Relaxed structures from a DFT study of the aqueous equilibrium [CrO2(O2)(OH)]⁻ + H2O2 ⇌ [CrO(O2)2(OH)]⁻ + H2O; ligand, in any protonation state: peroxide

They can include metastable forms and fragments. Learned potentials proposed many of the starting structures.

A dissolved species (1 Cr, 1 H and 6 O atoms, charge -1, singlet), relaxed in B3LYP-D4 in a continuum of water:
8
pbc="F F F"
Cr -0.082 0.146 0.65
O 0.404 -1.575 1.199
O 0.286 -0.625 2.245
O -0.053 -0.723 -0.992
O -0.413 0.214 -2.006
O 0.982 1.306 0.451
O -1.572 0.683 0.746
H 0.449 0.574 -2.292

A dissolved species (1 Cr, 1 H and 6 O atoms, charge -1, singlet), relaxed in B3LYP-D4 in a continuum of water:
8
pbc="F F F"
Cr 0.223 -0.137 0.141
O -0.789 -1.545 0.746
O -0.031 -0.957 1.771
O 0.727 1.362 1.104
O 0.196 1.663 -0.161
O 1.534 -0.704 -0.456
O -0.994 -0.22 -1.276
H -0.867 0.538 -1.869

A dissolved species (1 Cr, 1 H and 6 O atoms, charge -1, singlet), relaxed in B3LYP-D4 in a continuum of water:
8
pbc="F F F"
Cr -0.283 0.737 -0.123
O 1.079 -1.686 0.083
O 1.084 -0.447 -0.604
O -2.083 0.547 -0.028
O -1.45 -0.682 -0.365
O 0.022 1.813 -1.248
O 0.176 1.185 1.327
H 1.455 -1.467 0.957

A dissolved species with 12 outer waters (1 Cr, 25 H and 18 O atoms, charge -1, singlet), relaxed in B3LYP-D4 in a continuum of water:
44
pbc="F F F"
Cr 2.009 -1.139 0.421
O 0.665 -2.205 1.053
O 1.639 -1.983 2.036
O 2.912 0.116 1.407
O 2.516 0.606 0.153
O 3.06 -2.034 -0.269
O 0.747 -0.816 -0.911
H 1.022 -0.145 -1.587
O 0.936 2.971 0.205
H 0.555 3.094 1.106
H 1.428 2.125 0.247
O -1.71 0.923 2.436
H -1.695 0.68 1.479
H -1.272 1.8 2.488
O 1.021 0.919 -2.997
H 0.301 1.513 -2.69
H 0.586 0.274 -3.603
O -0.915 2.465 -1.676
H -1.373 3.267 -1.969
H -0.271 2.753 -0.972
O 1.608 1.925 4.338
H 1.158 1.043 4.237
H 1.559 2.13 5.283
O -0.602 -2.677 -2.283
H -0.068 -2.045 -1.733
H -1.534 -2.468 -2.035
O -3.108 -1.802 -1.432
H -3.647 -1.449 -2.156
H -2.69 -1.008 -1.011
O -1.673 0.209 -0.239
H -1.618 1.043 -0.758
H -0.786 -0.205 -0.397
O -0.124 -1.12 -4.521
H -0.971 -0.893 -4.933
H -0.354 -1.734 -3.78
O 0.223 -5.062 -1.164
H -0.103 -4.236 -1.596
H 0.077 -5.758 -1.822
O -0.141 3.233 2.727
H 0.51 2.866 3.381
H -0.407 4.101 3.065
O 0.243 -0.373 3.88
H 0.768 -0.92 3.259
H -0.484 0.012 3.331

A dissolved species with 12 outer waters (1 Cr, 25 H and 18 O atoms, charge -1, singlet), relaxed in B3LYP-D4 in a continuum of water:
44
pbc="F F F"
Cr -1.784 0.438 -0.981
O -2.72 -0.815 -1.96
O -3.332 -0.512 -0.735
O -2.477 1.654 0.25
O -1.593 2.223 -0.684
O -0.658 -0.292 -0.215
O -0.999 0.791 -2.632
H -0.287 1.472 -2.53
O 1.296 2.697 2.056
H 1.68 3.189 2.798
H 1.872 1.888 1.941
O -1.484 -5.598 -2.651
H -1.279 -4.685 -2.338
H -1.161 -6.176 -1.945
O 1.098 4.172 -0.259
H 1.199 3.665 0.585
H 1.85 4.782 -0.274
O 0.065 -3.167 0.81
H -0.25 -3.088 -0.123
H 0.871 -3.702 0.756
O -0.999 1.265 2.619
H -0.215 1.842 2.457
H -1.567 1.39 1.828
O 2.639 0.393 1.713
H 1.939 -0.207 2.076
H 2.589 0.25 0.742
O 0.381 -1.374 -3.517
H -0.115 -0.565 -3.219
H 1.309 -1.18 -3.318
O -2.256 1.861 4.992
H -1.938 1.193 5.617
H -1.801 1.644 4.143
O 2.184 -0.002 -1.018
H 1.301 -0.404 -0.941
H 2.725 -0.664 -1.475
O 0.523 -1.104 2.654
H 0.292 -1.756 1.955
H -0.127 -0.37 2.579
O 1.265 2.336 -2.325
H 1.207 3.003 -1.6
H 1.709 1.564 -1.913
O -0.916 -3.043 -1.781
H -1.706 -2.469 -1.737
H -0.329 -2.539 -2.401

A dissolved species with 12 outer waters (1 Cr, 25 H and 18 O atoms, charge -1, singlet), relaxed in B3LYP-D4 in a continuum of water:
44
pbc="F F F"
Cr -0.59 -0.107 1.643
O 0.251 -1.406 2.711
O -0.121 -0.22 3.392
O -0.264 -1.4 0.347
O -0.778 -0.933 -0.897
O 0.159 1.17 1.074
O -2.162 0.041 1.615
H 0.034 -0.597 -1.398
O -4.565 -0.444 -2.402
H -4.675 -0.367 -3.362
H -4.011 -1.253 -2.269
O 1.041 2.558 -1.289
H 0.227 2.85 -1.77
H 0.723 2.274 -0.411
O 1.341 0.036 -2.154
H 1.339 -0.018 -3.122
H 1.298 1.005 -1.922
O 3.041 -4.202 -1.555
H 2.217 -4.52 -1.953
H 2.8 -3.338 -1.142
O -2.626 1.213 -1.38
H -3.375 0.703 -1.777
H -1.989 0.529 -1.092
O 3.064 -1.246 2.323
H 3.082 -1.315 1.345
H 2.12 -1.416 2.526
O -1.269 3.201 -2.642
H -1.815 2.455 -2.286
H -1.164 3.012 -3.586
O 2.438 -1.775 -0.368
H 1.533 -1.83 0.005
H 2.319 -1.099 -1.069
O -2.881 -2.535 -1.802
H -2.598 -3.098 -2.538
H -2.073 -2.048 -1.528
O -3 3.136 0.584
H -2.895 2.436 -0.101
H -2.94 3.967 0.091
O 2.461 1.154 3.597
H 2.849 0.41 3.082
H 1.517 0.909 3.632
O 3.47 1.002 6.161
H 3.098 1.028 5.245
H 3.367 0.08 6.441

A dissolved species with 12 outer waters (1 Cr, 25 H and 18 O atoms, charge -1, singlet), relaxed in B3LYP-D4 in a continuum of water:
44
pbc="F F F"
Cr -0.243 1.87 -0.995
O 1.487 1.368 -0.456
O 0.628 1.797 0.582
O 0.435 1.257 -2.594
O -0.581 1.317 -3.585
O -0.581 3.394 -1.266
O -1.553 0.976 -0.8
H -0.498 2.254 -3.937
O -0.568 -1.575 -3.803
H -0.839 -1.715 -2.866
H -0.647 -0.611 -3.928
O 2.976 0.535 2.767
H 2.657 -0.377 2.528
H 3.681 0.393 3.416
O -1.063 -1.812 -1.037
H -0.095 -1.74 -0.834
H -1.381 -0.897 -0.908
O 0.914 2.019 3.774
H 1.68 1.483 3.442
H 1.103 2.172 4.712
O -1.321 0.385 3.621
H -0.545 0.994 3.643
H -1.904 0.712 2.899
O -0.248 3.897 -4.133
H -0.358 4.139 -3.195
H -0.976 4.344 -4.594
O -0.438 -2.163 3.102
H -0.772 -1.246 3.267
H -1.034 -2.538 2.412
O 2.082 -1.929 2.067
H 1.162 -2.025 2.426
H 1.968 -1.861 1.093
O -3.061 1.235 1.604
H -3.819 0.633 1.559
H -2.616 1.138 0.739
O 1.617 -1.431 -0.624
H 1.611 -0.449 -0.575
H 1.915 -1.646 -1.542
O -2.02 -3.253 1.087
H -1.728 -2.741 0.292
H -2.962 -3.048 1.187
O 2.107 -2.033 -3.266
H 1.178 -1.852 -3.558
H 2.648 -1.372 -3.722
